Relaxed structures from a DFT study of interstitial H at the 1/2⟨110⟩ edge dislocation in Rh (Fm-3m)

They can include metastable forms and reference structures, such as a clean host or a free molecule. Learned potentials proposed many of the starting structures, and made any amorphous part.

The defect in the dipole's cell (HRh744), relaxed in PBEsol with the first 496 atoms held:
745
Lattice="41.6992 0 0 0.0692 26.1953 2.3156 0 0 9.2623" pbc="T T T"
Rh 16.78 1.034 0.742
Rh 14 1.176 0.719
Rh 0.006 1.285 0.7
Rh 11.214 1.309 0.691
Rh 2.791 1.379 0.671
Rh 5.601 1.407 0.656
Rh 8.422 1.389 0.664
Rh 22.491 7.32 0.716
Rh 25.157 7.276 0.715
Rh 27.825 7.275 0.715
Rh 30.493 7.317 0.715
Rh 19.832 7.403 0.717
Rh 33.156 7.396 0.716
Rh 17.188 7.516 0.725
Rh 35.806 7.503 0.72
Rh 38.43 7.634 0.739
Rh 19.55 0.901 0.766
Rh 14.578 7.658 0.751
Rh 12.017 7.824 0.811
Rh 41.007 7.792 0.788
Rh 1.848 7.905 0.868
Rh 4.384 7.889 0.949
Rh 9.481 7.899 0.9
Rh 6.939 7.875 0.963
Rh 7.033 3.547 1.344
Rh 12.718 3.399 1.441
Rh 1.308 3.503 1.411
Rh 9.903 3.521 1.391
Rh 4.162 3.551 1.354
Rh 20.998 3.008 1.517
Rh 18.252 3.119 1.499
Rh 15.493 3.253 1.474
Rh 40.213 3.371 1.452
Rh 21.224 9.548 1.485
Rh 23.859 9.484 1.477
Rh 26.498 9.463 1.474
Rh 29.138 9.481 1.477
Rh 31.776 9.541 1.483
Rh 18.597 9.649 1.496
Rh 34.407 9.638 1.492
Rh 15.987 9.783 1.515
Rh 37.022 9.764 1.509
Rh 13.395 9.936 1.548
Rh 39.62 9.91 1.537
Rh 21.361 16.123 1.467
Rh 18.775 16.253 1.508
Rh 16.181 16.405 1.539
Rh 0.509 10.043 1.577
Rh 3.093 10.103 1.615
Rh 5.663 10.103 1.632
Rh 8.229 10.099 1.623
Rh 10.809 10.058 1.59
Rh 13.569 16.535 1.557
Rh 0.388 16.619 1.567
Rh 10.941 16.633 1.568
Rh 3.026 16.684 1.574
Rh 5.665 16.708 1.577
Rh 8.304 16.691 1.575
Rh 5.607 5.671 1.94
Rh 2.731 5.662 2.002
Rh 8.459 5.662 1.965
Rh 11.401 5.601 2.108
Rh 16.992 5.339 2.244
Rh 35.967 5.327 2.25
Rh 14.24 5.472 2.208
Rh 38.702 5.452 2.223
Rh 41.498 5.583 2.156
Rh 22.575 11.704 2.241
Rh 25.194 11.664 2.229
Rh 20.159 18.365 2.249
Rh 7.062 25.436 2.25
Rh 22.426 5.138 2.272
Rh 25.132 5.09 2.277
Rh 19.714 5.225 2.262
Rh 19.958 11.789 2.258
Rh 17.351 11.916 2.278
Rh 38.263 12.043 2.299
Rh 14.754 12.065 2.305
Rh 12.157 12.201 2.336
Rh 40.862 12.181 2.328
Rh 17.592 18.531 2.305
Rh 14.976 18.669 2.328
Rh 1.667 18.846 2.336
Rh 12.33 18.779 2.334
Rh 4.334 18.893 2.336
Rh 7.002 18.897 2.336
Rh 9.669 18.858 2.336
Rh 18.145 25.012 2.33
Rh 15.367 25.154 2.306
Rh 12.598 25.284 2.283
Rh 1.52 25.368 2.266
Rh 4.286 25.429 2.251
Rh 9.834 25.385 2.261
Rh 1.765 12.274 2.36
Rh 4.365 12.309 2.383
Rh 6.959 12.308 2.386
Rh 9.555 12.281 2.368
Rh 15.391 1.105 3.046
Rh 12.607 1.247 3.021
Rh 40.314 1.221 3.028
Rh 1.398 1.339 3
Rh 4.191 1.401 2.976
Rh 7.014 1.404 2.972
Rh 9.82 1.358 2.991
Rh 23.824 7.293 3.031
Rh 26.491 7.27 3.03
Rh 29.16 7.291 3.031
Rh 21.16 7.357 3.032
Rh 31.826 7.352 3.031
Rh 34.484 7.447 3.033
Rh 18.507 7.456 3.035
Rh 15.878 7.583 3.05
Rh 37.122 7.566 3.042
Rh 21.312 13.932 3.018
Rh 20.932 0.843 3.093
Rh 18.166 0.966 3.069
Rh 13.291 7.742 3.093
Rh 39.725 7.71 3.074
Rh 0.58 7.864 3.14
Rh 18.713 14.05 3.051
Rh 16.117 14.2 3.079
Rh 13.514 14.338 3.102
Rh 39.507 14.319 3.099
Rh 0.423 14.427 3.116
Rh 10.9 14.44 3.12
Rh 3.044 14.491 3.131
Rh 5.663 14.512 3.139
Rh 8.281 14.496 3.134
Rh 16.527 20.783 3.133
Rh 13.798 20.905 3.111
Rh 0.26 20.987 3.099
Rh 11.084 21.003 3.098
Rh 2.967 21.057 3.092
Rh 5.671 21.086 3.089
Rh 8.376 21.067 3.091
Rh 3.115 7.908 3.229
Rh 10.748 7.88 3.169
Rh 19.302 20.645 3.183
Rh 5.66 7.875 3.282
Rh 8.213 7.888 3.255
Rh 2.727 3.541 3.696
Rh 5.598 3.55 3.658
Rh 8.47 3.543 3.677
Rh 11.318 3.47 3.736
Rh 22.369 2.965 3.84
Rh 19.627 3.06 3.824
Rh 16.875 3.184 3.803
Rh 14.108 3.325 3.774
Rh 38.828 3.302 3.783
Rh 41.604 3.441 3.75
Rh 22.541 9.511 3.796
Rh 25.179 9.468 3.791
Rh 27.818 9.467 3.79
Rh 30.457 9.506 3.795
Rh 19.909 9.594 3.805
Rh 33.093 9.586 3.803
Rh 17.29 9.713 3.82
Rh 35.717 9.698 3.815
Rh 38.323 9.835 3.837
Rh 14.689 9.859 3.846
Rh 20.069 16.18 3.804
Rh 17.48 16.331 3.841
Rh 1.567 23.199 3.843
Rh 9.782 23.215 3.841
Rh 4.304 23.256 3.836
Rh 7.043 23.263 3.835
Rh 12.102 10.006 3.884
Rh 40.914 9.983 3.872
Rh 1.802 10.084 3.913
Rh 4.38 10.106 3.942
Rh 6.945 10.101 3.946
Rh 9.517 10.087 3.924
Rh 14.877 16.474 3.865
Rh 12.256 16.589 3.879
Rh 40.77 16.573 3.879
Rh 1.706 16.656 3.886
Rh 4.346 16.701 3.892
Rh 6.985 16.704 3.892
Rh 9.623 16.667 3.887
Rh 18.038 22.864 3.904
Rh 15.274 23.003 3.876
Rh 12.524 23.124 3.856
Rh 9.921 5.642 4.338
Rh 4.181 5.672 4.271
Rh 7.027 5.668 4.258
Rh 1.252 5.631 4.398
Rh 15.623 5.404 4.545
Rh 12.839 5.542 4.488
Rh 40.089 5.519 4.515
Rh 23.779 5.109 4.591
Rh 26.484 5.084 4.593
Rh 21.071 5.178 4.583
Rh 18.355 5.279 4.57
Rh 34.607 5.27 4.573
Rh 37.33 5.388 4.554
Rh 21.266 11.741 4.565
Rh 23.885 11.679 4.55
Rh 18.653 11.848 4.583
Rh 16.052 11.989 4.606
Rh 36.964 11.971 4.602
Rh 13.456 12.138 4.636
Rh 39.562 12.115 4.629
Rh 18.882 18.449 4.597
Rh 16.289 18.604 4.635
Rh 13.655 18.728 4.648
Rh 16.755 25.083 4.633
Rh 13.981 25.221 4.61
Rh 0.14 25.319 4.592
Rh 11.216 25.34 4.587
Rh 2.901 25.405 4.573
Rh 5.673 25.44 4.565
Rh 8.449 25.417 4.569
Rh 0.464 12.235 4.659
Rh 10.856 12.248 4.668
Rh 3.066 12.298 4.689
Rh 5.662 12.311 4.703
Rh 8.256 12.3 4.695
Rh 0.334 18.808 4.651
Rh 11.001 18.823 4.651
Rh 3 18.874 4.652
Rh 5.669 18.9 4.652
Rh 8.336 18.883 4.652
Rh 19.538 24.941 4.658
Rh 0.006 1.285 5.331
Rh 11.214 1.309 5.322
Rh 2.791 1.379 5.302
Rh 5.601 1.407 5.287
Rh 8.422 1.389 5.295
Rh 22.491 7.32 5.347
Rh 25.157 7.276 5.346
Rh 27.825 7.275 5.346
Rh 30.493 7.317 5.347
Rh 19.832 7.403 5.348
Rh 33.156 7.396 5.347
Rh 22.613 13.896 5.318
Rh 20.012 13.984 5.35
Rh 19.55 0.901 5.397
Rh 16.78 1.034 5.373
Rh 14 1.176 5.35
Rh 17.188 7.516 5.356
Rh 35.806 7.503 5.351
Rh 38.43 7.634 5.37
Rh 14.578 7.658 5.382
Rh 12.017 7.824 5.443
Rh 41.007 7.792 5.419
Rh 17.415 14.124 5.381
Rh 14.817 14.272 5.407
Rh 12.208 14.394 5.427
Rh 40.813 14.378 5.423
Rh 1.733 14.465 5.44
Rh 9.59 14.474 5.443
Rh 15.16 20.847 5.436
Rh 1.614 21.026 5.41
Rh 9.729 21.04 5.409
Rh 12.44 20.958 5.419
Rh 4.32 21.077 5.406
Rh 7.023 21.083 5.405
Rh 1.848 7.905 5.5
Rh 9.481 7.899 5.531
Rh 4.354 14.506 5.452
Rh 6.972 14.509 5.454
Rh 17.906 20.715 5.468
Rh 4.384 7.889 5.58
Rh 6.939 7.875 5.594
Rh 1.308 3.503 6.042
Rh 7.033 3.547 5.975
Rh 9.903 3.521 6.022
Rh 4.162 3.551 5.985
Rh 20.998 3.008 6.148
Rh 18.252 3.119 6.13
Rh 15.493 3.252 6.105
Rh 12.718 3.399 6.072
Rh 40.213 3.371 6.083
Rh 21.224 9.548 6.116
Rh 23.859 9.484 6.108
Rh 26.498 9.463 6.105
Rh 29.138 9.481 6.108
Rh 31.776 9.541 6.114
Rh 18.597 9.649 6.127
Rh 34.407 9.638 6.123
Rh 15.987 9.783 6.147
Rh 37.022 9.764 6.14
Rh 21.361 16.123 6.098
Rh 18.775 16.253 6.139
Rh 5.673 23.266 6.15
Rh 13.395 9.936 6.179
Rh 39.62 9.91 6.169
Rh 0.509 10.043 6.208
Rh 3.093 10.103 6.246
Rh 10.809 10.058 6.221
Rh 16.181 16.405 6.17
Rh 13.569 16.535 6.188
Rh 0.388 16.619 6.198
Rh 10.941 16.633 6.199
Rh 3.026 16.684 6.205
Rh 5.665 16.708 6.208
Rh 8.304 16.691 6.206
Rh 19.427 22.79 6.237
Rh 16.654 22.935 6.205
Rh 13.897 23.066 6.181
Rh 0.198 23.155 6.166
Rh 2.935 23.233 6.154
Rh 8.413 23.245 6.153
Rh 11.152 23.174 6.163
Rh 5.663 10.103 6.263
Rh 8.229 10.099 6.254
Rh 2.731 5.662 6.633
Rh 5.607 5.671 6.571
Rh 8.459 5.662 6.597
Rh 11.401 5.601 6.739
Rh 14.24 5.472 6.839
Rh 41.498 5.583 6.787
Rh 22.426 5.138 6.903
Rh 25.132 5.09 6.908
Rh 19.714 5.225 6.893
Rh 16.992 5.339 6.875
Rh 35.967 5.327 6.881
Rh 38.702 5.452 6.854
Rh 22.575 11.704 6.872
Rh 25.194 11.664 6.86
Rh 19.958 11.789 6.889
Rh 17.351 11.916 6.909
Rh 38.263 12.043 6.93
Rh 14.754 12.065 6.936
Rh 20.159 18.365 6.88
Rh 17.592 18.531 6.936
Rh 15.367 25.154 6.937
Rh 12.598 25.284 6.914
Rh 1.52 25.368 6.897
Rh 4.286 25.429 6.883
Rh 7.062 25.436 6.881
Rh 9.834 25.385 6.892
Rh 12.157 12.201 6.967
Rh 40.862 12.181 6.959
Rh 1.765 12.274 6.991
Rh 4.365 12.309 7.014
Rh 6.959 12.308 7.017
Rh 9.555 12.281 6.999
Rh 14.976 18.669 6.959
Rh 1.667 18.846 6.967
Rh 12.33 18.779 6.965
Rh 4.334 18.893 6.967
Rh 7.002 18.897 6.967
Rh 9.669 18.858 6.967
Rh 18.145 25.012 6.961
Rh 1.398 1.339 7.631
Rh 4.191 1.401 7.607
Rh 7.014 1.404 7.603
Rh 9.82 1.358 7.622
Rh 21.312 13.932 7.649
Rh 20.932 0.843 7.724
Rh 18.166 0.966 7.7
Rh 15.391 1.105 7.677
Rh 12.607 1.247 7.652
Rh 40.314 1.221 7.659
Rh 23.824 7.293 7.662
Rh 26.491 7.27 7.661
Rh 29.16 7.291 7.662
Rh 21.16 7.357 7.663
Rh 31.826 7.352 7.662
Rh 34.484 7.447 7.663
Rh 18.507 7.456 7.666
Rh 15.878 7.583 7.681
Rh 37.122 7.566 7.673
Rh 13.291 7.742 7.723
Rh 39.725 7.71 7.705
Rh 18.713 14.05 7.682
Rh 16.117 14.2 7.711
Rh 13.514 14.338 7.733
Rh 39.507 14.319 7.73
Rh 0.423 14.427 7.747
Rh 13.798 20.905 7.742
Rh 0.26 20.987 7.73
Rh 11.084 21.003 7.729
Rh 2.967 21.057 7.723
Rh 5.671 21.086 7.721
Rh 8.376 21.067 7.722
Rh 0.58 7.864 7.771
Rh 10.748 7.88 7.8
Rh 10.9 14.44 7.751
Rh 3.044 14.491 7.762
Rh 5.663 14.512 7.77
Rh 8.281 14.496 7.765
Rh 19.302 20.645 7.814
Rh 16.527 20.783 7.764
Rh 3.115 7.909 7.86
Rh 5.66 7.875 7.913
Rh 8.213 7.888 7.885
Rh 2.727 3.541 8.327
Rh 5.598 3.55 8.288
Rh 8.47 3.543 8.308
Rh 16.874 3.183 8.434
Rh 14.108 3.325 8.405
Rh 38.828 3.302 8.414
Rh 41.604 3.441 8.381
Rh 11.318 3.469 8.366
Rh 22.541 9.511 8.427
Rh 25.179 9.468 8.421
Rh 27.818 9.467 8.421
Rh 30.457 9.506 8.426
Rh 19.909 9.594 8.436
Rh 33.093 9.586 8.434
Rh 35.717 9.698 8.446
Rh 20.069 16.18 8.434
Rh 22.369 2.965 8.471
Rh 19.627 3.06 8.455
Rh 17.29 9.713 8.451
Rh 38.323 9.835 8.468
Rh 14.689 9.859 8.477
Rh 12.102 10.006 8.515
Rh 40.914 9.983 8.503
Rh 1.802 10.084 8.544
Rh 17.48 16.331 8.471
Rh 14.877 16.474 8.496
Rh 12.256 16.589 8.51
Rh 40.77 16.573 8.51
Rh 1.706 16.656 8.517
Rh 4.346 16.701 8.523
Rh 6.985 16.704 8.523
Rh 9.623 16.667 8.518
Rh 18.038 22.864 8.535
Rh 15.274 23.003 8.507
Rh 12.524 23.124 8.487
Rh 1.567 23.199 8.474
Rh 9.782 23.215 8.472
Rh 4.304 23.256 8.467
Rh 7.043 23.263 8.466
Rh 4.38 10.106 8.573
Rh 6.945 10.101 8.577
Rh 9.517 10.087 8.555
Rh 4.181 5.672 8.902
Rh 7.027 5.668 8.889
Rh 1.251 5.631 9.029
Rh 9.921 5.642 8.969
Rh 12.839 5.542 9.119
Rh 40.089 5.519 9.145
Rh 23.779 5.109 9.221
Rh 26.484 5.084 9.224
Rh 21.071 5.178 9.214
Rh 18.355 5.279 9.201
Rh 34.607 5.27 9.204
Rh 15.623 5.404 9.176
Rh 37.33 5.388 9.185
Rh 21.266 11.741 9.196
Rh 23.885 11.679 9.181
Rh 18.653 11.848 9.214
Rh 16.052 11.989 9.237
Rh 36.964 11.971 9.233
Rh 18.882 18.449 9.228
Rh 13.981 25.221 9.241
Rh 0.14 25.319 9.223
Rh 11.216 25.34 9.218
Rh 2.901 25.405 9.204
Rh 5.673 25.44 9.196
Rh 8.449 25.417 9.2
Rh 13.456 12.138 9.266
Rh 39.562 12.115 9.259
Rh 0.464 12.235 9.29
Rh 10.856 12.248 9.299
Rh 3.066 12.298 9.32
Rh 5.662 12.311 9.334
Rh 8.256 12.3 9.326
Rh 16.289 18.604 9.266
Rh 13.655 18.728 9.279
Rh 0.334 18.808 9.282
Rh 11.001 18.823 9.282
Rh 3 18.874 9.282
Rh 5.669 18.9 9.283
Rh 8.336 18.883 9.282
Rh 19.538 24.941 9.289
Rh 16.755 25.083 9.264
Rh 22.613 13.896 9.949
Rh 20.012 13.984 9.981
Rh 17.415 14.124 10.012
Rh 14.817 14.272 10.038
Rh 1.614 21.026 10.041
Rh 9.729 21.04 10.04
Rh 12.44 20.958 10.05
Rh 4.32 21.078 10.036
Rh 7.023 21.083 10.036
Rh 12.208 14.394 10.057
Rh 40.813 14.378 10.054
Rh 1.733 14.465 10.071
Rh 4.354 14.506 10.083
Rh 6.972 14.509 10.085
Rh 9.59 14.474 10.074
Rh 17.906 20.715 10.099
Rh 15.16 20.847 10.066
Rh 16.654 22.935 10.836
Rh 13.897 23.066 10.812
Rh 0.198 23.155 10.796
Rh 2.935 23.233 10.785
Rh 8.413 23.245 10.784
Rh 11.152 23.174 10.794
Rh 5.673 23.266 10.781
Rh 19.427 22.79 10.867
Rh 36.155 1.021 0.744
Rh 38.927 1.155 0.724
Rh 25.083 0.739 0.8
Rh 27.861 0.735 0.798
Rh 22.313 0.796 0.788
Rh 30.628 0.79 0.785
Rh 33.391 0.895 0.764
Rh 23.942 16.072 1.432
Rh 26.508 16.065 1.42
Rh 29.075 16.058 1.433
Rh 23.739 2.932 1.528
Rh 26.478 2.903 1.531
Rh 29.216 2.928 1.528
Rh 31.953 3.003 1.517
Rh 34.696 3.11 1.501
Rh 37.448 3.235 1.48
Rh 31.661 16.112 1.471
Rh 34.248 16.245 1.512
Rh 36.844 16.39 1.541
Rh 39.457 16.518 1.558
Rh 25.233 18.291 2.094
Rh 27.786 18.28 2.096
Rh 27.812 11.66 2.23
Rh 30.433 11.697 2.242
Rh 30.32 18.244 2.174
Rh 22.694 18.271 2.164
Rh 27.836 5.089 2.277
Rh 30.541 5.135 2.272
Rh 33.25 5.219 2.263
Rh 33.053 11.779 2.258
Rh 35.663 11.901 2.276
Rh 32.858 18.367 2.261
Rh 35.436 18.521 2.311
Rh 38.057 18.652 2.33
Rh 40.704 18.763 2.335
Rh 32.141 24.871 2.349
Rh 34.926 25.005 2.327
Rh 37.697 25.138 2.307
Rh 40.46 25.263 2.287
Rh 23.718 24.789 2.385
Rh 26.535 24.764 2.394
Rh 29.355 24.778 2.379
Rh 20.93 24.877 2.356
Rh 37.54 1.088 3.05
Rh 23.912 13.873 2.99
Rh 26.506 13.857 2.98
Rh 29.102 13.865 2.991
Rh 31.705 13.922 3.02
Rh 26.473 0.73 3.116
Rh 23.697 0.762 3.111
Rh 29.246 0.755 3.11
Rh 32.01 0.838 3.091
Rh 34.773 0.958 3.07
Rh 34.306 14.04 3.051
Rh 36.904 14.183 3.077
Rh 36.535 20.769 3.127
Rh 39.251 20.887 3.11
Rh 30.936 20.506 3.244
Rh 33.796 20.637 3.155
Rh 22.199 20.538 3.322
Rh 25.098 20.502 3.421
Rh 27.923 20.492 3.409
Rh 25.226 16.068 3.738
Rh 27.79 16.06 3.739
Rh 25.108 2.912 3.846
Rh 27.847 2.909 3.846
Rh 30.584 2.961 3.839
Rh 33.323 3.053 3.825
Rh 36.071 3.171 3.807
Rh 22.653 16.087 3.763
Rh 30.366 16.073 3.767
Rh 32.955 16.171 3.807
Rh 35.545 16.319 3.843
Rh 38.148 16.457 3.866
Rh 20.823 22.718 3.94
Rh 32.269 22.728 3.923
Rh 35.029 22.857 3.9
Rh 37.785 22.988 3.875
Rh 40.529 23.105 3.857
Rh 23.658 22.633 3.999
Rh 26.526 22.622 4.024
Rh 29.387 22.626 3.976
Rh 23.962 18.275 4.438
Rh 26.511 18.293 4.401
Rh 29.058 18.259 4.441
Rh 26.503 11.657 4.543
Rh 21.428 18.301 4.525
Rh 31.591 18.277 4.539
Rh 29.188 5.107 4.591
Rh 31.895 5.173 4.584
Rh 29.122 11.674 4.551
Rh 31.743 11.732 4.565
Rh 34.359 11.837 4.582
Rh 34.141 18.448 4.605
Rh 36.743 18.589 4.639
Rh 39.378 18.711 4.649
Rh 36.314 25.072 4.633
Rh 39.079 25.202 4.613
Rh 22.322 24.825 4.688
Rh 25.122 24.771 4.708
Rh 27.949 24.763 4.706
Rh 30.749 24.821 4.68
Rh 33.537 24.938 4.656
H 30.779 21.347 4.904
Rh 25.21 13.862 5.297
Rh 27.803 13.859 5.298
Rh 30.403 13.887 5.321
Rh 25.082 0.741 5.432
Rh 27.861 0.736 5.431
Rh 22.313 0.797 5.419
Rh 30.629 0.791 5.417
Rh 33.39 0.895 5.396
Rh 36.155 1.022 5.375
Rh 38.927 1.155 5.355
Rh 33.006 13.974 5.352
Rh 35.605 14.111 5.381
Rh 38.204 14.253 5.404
Rh 37.893 20.829 5.432
Rh 40.607 20.94 5.419
Rh 32.419 20.551 5.525
Rh 35.169 20.705 5.458
Rh 20.725 20.583 5.553
Rh 23.664 20.511 5.704
Rh 26.514 20.499 5.744
Rh 29.321 20.477 5.729
Rh 31.953 3.003 6.148
Rh 34.696 3.11 6.133
Rh 37.448 3.235 6.112
Rh 23.942 16.072 6.063
Rh 26.509 16.065 6.051
Rh 29.077 16.063 6.066
Rh 31.661 16.111 6.104
Rh 34.249 16.243 6.142
Rh 23.738 2.933 6.16
Rh 26.478 2.904 6.163
Rh 29.216 2.929 6.159
Rh 36.845 16.39 6.172
Rh 39.458 16.518 6.189
Rh 33.653 22.789 6.235
Rh 36.41 22.924 6.202
Rh 39.157 23.048 6.181
Rh 25.091 22.626 6.334
Rh 27.94 22.627 6.341
Rh 22.231 22.661 6.283
Rh 30.831 22.667 6.3
Rh 25.233 18.289 6.726
Rh 27.787 18.284 6.732
Rh 22.695 18.272 6.795
Rh 30.328 18.258 6.807
Rh 27.836 5.089 6.908
Rh 30.541 5.135 6.904
Rh 33.25 5.219 6.895
Rh 27.812 11.661 6.861
Rh 30.433 11.697 6.873
Rh 33.053 11.779 6.889
Rh 35.663 11.901 6.907
Rh 32.864 18.354 6.894
Rh 35.438 18.52 6.942
Rh 37.697 25.138 6.939
Rh 40.46 25.263 6.918
Rh 38.058 18.652 6.961
Rh 40.704 18.763 6.966
Rh 23.718 24.79 7.016
Rh 26.53 24.769 7.028
Rh 29.348 24.781 7.011
Rh 20.929 24.877 6.988
Rh 32.144 24.87 6.98
Rh 34.927 25.006 6.96
Rh 23.912 13.873 7.621
Rh 26.507 13.858 7.611
Rh 29.102 13.867 7.622
Rh 26.472 0.73 7.748
Rh 23.696 0.762 7.743
Rh 29.246 0.755 7.74
Rh 32.009 0.838 7.721
Rh 34.772 0.956 7.7
Rh 37.54 1.087 7.681
Rh 31.705 13.923 7.652
Rh 34.306 14.039 7.683
Rh 36.904 14.183 7.709
Rh 39.249 20.887 7.741
Rh 33.771 20.636 7.8
Rh 36.531 20.768 7.759
Rh 22.198 20.537 7.952
Rh 30.875 20.522 7.951
Rh 25.098 20.502 8.052
Rh 27.929 20.498 8.058
Rh 36.071 3.171 8.438
Rh 22.653 16.087 8.394
Rh 25.226 16.067 8.369
Rh 27.792 16.062 8.371
Rh 30.367 16.077 8.398
Rh 32.954 16.17 8.44
Rh 25.108 2.911 8.477
Rh 27.847 2.909 8.477
Rh 30.584 2.96 8.47
Rh 33.323 3.053 8.456
Rh 35.544 16.319 8.475
Rh 38.148 16.457 8.497
Rh 35.027 22.855 8.532
Rh 37.783 22.987 8.507
Rh 40.528 23.105 8.488
Rh 23.658 22.633 8.629
Rh 29.4 22.617 8.624
Rh 20.823 22.718 8.572
Rh 32.249 22.711 8.562
Rh 26.52 22.625 8.658
Rh 26.51 18.292 9.033
Rh 23.961 18.275 9.07
Rh 29.059 18.265 9.077
Rh 29.188 5.106 9.222
Rh 31.895 5.173 9.215
Rh 26.503 11.657 9.174
Rh 29.122 11.673 9.181
Rh 31.743 11.732 9.196
Rh 34.359 11.836 9.213
Rh 21.428 18.301 9.156
Rh 31.593 18.291 9.17
Rh 34.143 18.443 9.237
Rh 39.079 25.202 9.244
Rh 36.743 18.589 9.27
Rh 39.378 18.711 9.28
Rh 22.322 24.825 9.319
Rh 25.12 24.772 9.341
Rh 27.947 24.765 9.337
Rh 30.747 24.818 9.31
Rh 33.534 24.936 9.285
Rh 36.312 25.071 9.264
Rh 25.21 13.862 9.928
Rh 27.803 13.856 9.929
Rh 30.403 13.887 9.951
Rh 33.006 13.974 9.984
Rh 35.604 14.111 10.012
Rh 38.205 14.253 10.035
Rh 35.162 20.704 10.088
Rh 37.891 20.83 10.064
Rh 40.606 20.94 10.05
Rh 20.727 20.582 10.185
Rh 32.374 20.576 10.151
Rh 23.666 20.51 10.335
Rh 29.387 20.502 10.336
Rh 26.518 20.499 10.373
Rh 36.408 22.924 10.833
Rh 39.157 23.048 10.812
Rh 22.232 22.661 10.914
Rh 30.841 22.653 10.893
Rh 33.644 22.788 10.86
Rh 25.092 22.625 10.966
Rh 27.961 22.617 10.96
